Relaxed point defects in InAl3Sb4 (I-42m)

Each is one defect in a periodic cell, named by the atoms that it adds and removes. Nearby atoms may have rearranged, and its site needn't be the most stable one. Unless it was free, the lattice is the bulk crystal's, which may come from another functional.

One interstitial H atom (Al18HIn6Sb24, charge +1), loosely relaxed in HSE06:
49
Lattice="3.1379 -9.4137 -6.2442 3.1379 9.4137 -6.2442 9.4137 -3.1379 6.2442" pbc="T T T"
Al 6.273 -3.182 -9.365
H 6.899 2.023 -8.723
Sb 7.774 -4.807 -7.858
Sb 11.057 -1.578 -7.855
Sb 4.767 -1.534 -7.879
Sb 4.716 4.784 -7.826
Sb 8.028 1.224 -7.604
Al 6.276 -6.329 -6.26
Al 12.516 -0.009 -6.277
In 9.41 -3.196 -6.241
Al 6.216 -0.131 -6.145
Sb 4.8 -4.76 -4.682
Sb 13.999 -1.557 -4.692
Sb 7.787 -7.812 -4.641
Sb 11.049 -4.807 -4.63
Sb 7.801 -1.579 -4.595
Sb 4.764 1.484 -4.623
Sb 11.042 1.473 -4.624
Sb 7.747 4.762 -4.616
Sb 4.74 7.747 -4.648
Al 2.891 -6.036 -3.384
Al 6.356 -9.536 -3.191
Al 9.417 -6.313 -3.127
Al 6.268 -3.169 -3.085
Al 12.527 -3.163 -3.113
Al 3.13 -0.03 -3.127
Al 9.406 -0.022 -3.109
Al 6.274 3.102 -3.106
Al 12.529 3.137 -3.128
Al 9.428 6.24 -3.129
Sb 10.913 -7.945 -1.628
Sb 7.924 -4.67 -1.623
Sb 10.904 -1.664 -1.615
Sb 4.638 -1.648 -1.616
Sb 1.628 1.603 -1.63
Sb 7.912 1.609 -1.609
Sb 10.903 4.612 -1.614
In 12.526 -6.286 -0.03
Al 9.41 -3.162 0.01
Al 3.141 -3.141 -0.003
In 12.529 -0.053 0.004
In 6.282 -0.028 -0.009
Al 9.417 3.104 0.01
In 6.329 -6.204 0.076
Sb 10.916 -4.671 1.608
Sb 7.903 -1.658 1.606
Sb 10.922 1.596 1.611
Al 9.41 -0.031 3.113
In 9.412 -3.162 6.211

One interstitial H atom (Al18HIn6Sb24, atomic moments summing to 0.4 μB), relaxed in HSE06:
49
Lattice="3.1379 -9.4137 -6.2442 3.1379 9.4137 -6.2442 9.4137 -3.1379 6.2442" pbc="T T T"
Al 6.267 -3.172 -9.374
H 6.926 2.263 -8.576
Sb 7.769 -4.806 -7.867
Sb 11.066 -1.593 -7.892
Sb 4.767 -1.508 -7.899
Sb 4.717 4.805 -7.848
Sb 8.162 1.075 -7.501
Al 6.249 -6.3 -6.256
In 9.401 -3.168 -6.252
Al 12.498 -0.022 -6.294
Al 6.254 -0.132 -6.157
In 9.48 3.119 -6.156
Al 6.269 6.257 -6.245
Sb 7.764 -7.807 -4.653
Sb 4.748 -4.747 -4.693
Sb 13.984 -1.525 -4.71
Sb 4.744 7.747 -4.655
Sb 11.036 -4.8 -4.64
Sb 7.776 -1.603 -4.565
Sb 4.768 1.482 -4.646
Sb 11.089 1.466 -4.583
Sb 7.773 4.742 -4.64
Al 2.934 -6.115 -3.304
Al 6.345 -9.537 -3.178
Al 9.401 -6.312 -3.139
Al 6.248 -3.208 -3.083
Al 12.534 -3.142 -3.146
Al 3.128 -0.023 -3.14
Al 9.409 -0.03 -3.12
Al 6.272 3.11 -3.126
Al 12.545 3.144 -3.103
Al 9.437 6.22 -3.135
Sb 10.9 -7.94 -1.637
Sb 7.902 -4.702 -1.605
Sb 4.624 -1.657 -1.621
Sb 10.907 -1.665 -1.619
Sb 1.62 1.604 -1.633
Sb 7.906 1.607 -1.622
Sb 10.905 4.613 -1.616
In 12.531 -6.265 -0.058
Al 9.402 -3.166 -0.007
In 6.264 -0.022 -0.018
In 12.541 -0.03 -0.018
Al 9.406 3.109 0.002
In 12.533 6.261 -0.018
Sb 10.909 -4.666 1.598
Sb 7.896 -1.66 1.591
Sb 10.913 1.597 1.604
Al 9.399 -0.03 3.107

One interstitial H atom (Al18HIn6Sb24, charge -1), relaxed in HSE06:
49
Lattice="3.1379 -9.4137 -6.2442 3.1379 9.4137 -6.2442 9.4137 -3.1379 6.2442" pbc="T T T"
Al 6.437 -3.101 -9.341
Sb 4.823 -1.535 -7.861
Sb 11.098 -1.522 -7.891
Sb 7.809 1.488 -7.889
Sb 4.816 4.773 -7.923
Sb 7.841 -4.816 -7.838
Al 6.23 -6.356 -6.332
In 9.496 -3.178 -6.265
Al 6.337 -0.035 -6.25
In 3.281 3.067 -6.312
In 9.413 3.121 -6.242
Sb 7.805 -7.772 -4.688
Sb 4.8 -4.793 -4.693
Sb 7.84 -1.556 -4.656
Sb 14.113 -1.548 -4.677
Sb 4.82 7.828 -4.682
Sb 11.066 -4.774 -4.572
Sb 4.825 1.442 -4.629
Sb 11.078 1.498 -4.647
Sb 7.808 4.769 -4.628
Al 6.337 -9.406 -3.159
Al 3.172 -6.289 -3.174
Al 6.246 -3.128 -3.157
Al 9.462 -0.033 -3.152
Al 9.364 -6.233 -3.116
Al 12.617 -3.145 -3.123
Al 3.058 0.059 -3.113
Al 6.315 3.115 -3.139
Al 12.502 3.178 -3.08
Al 9.498 6.195 -3.073
Sb 1.477 1.751 -1.776
Sb 4.581 -1.634 -1.679
Sb 7.923 1.561 -1.662
Sb 10.869 -7.856 -1.616
Sb 7.855 -4.618 -1.621
Sb 10.96 -1.658 -1.621
Sb 10.791 4.475 -1.476
In 6.253 -0.057 -0.063
Al 9.445 -9.435 -0.002
In 12.547 -6.276 -0.006
Al 3.157 -3.156 -0.012
Al 9.414 -3.15 -0.017
Al 9.183 2.69 0.391
H 8.304 1.496 1.504
Sb 10.906 -4.649 1.604
Sb 7.875 -1.672 1.565
Sb 11.245 1.61 1.615
Al 9.171 0.369 2.714
In 9.423 -3.176 6.091
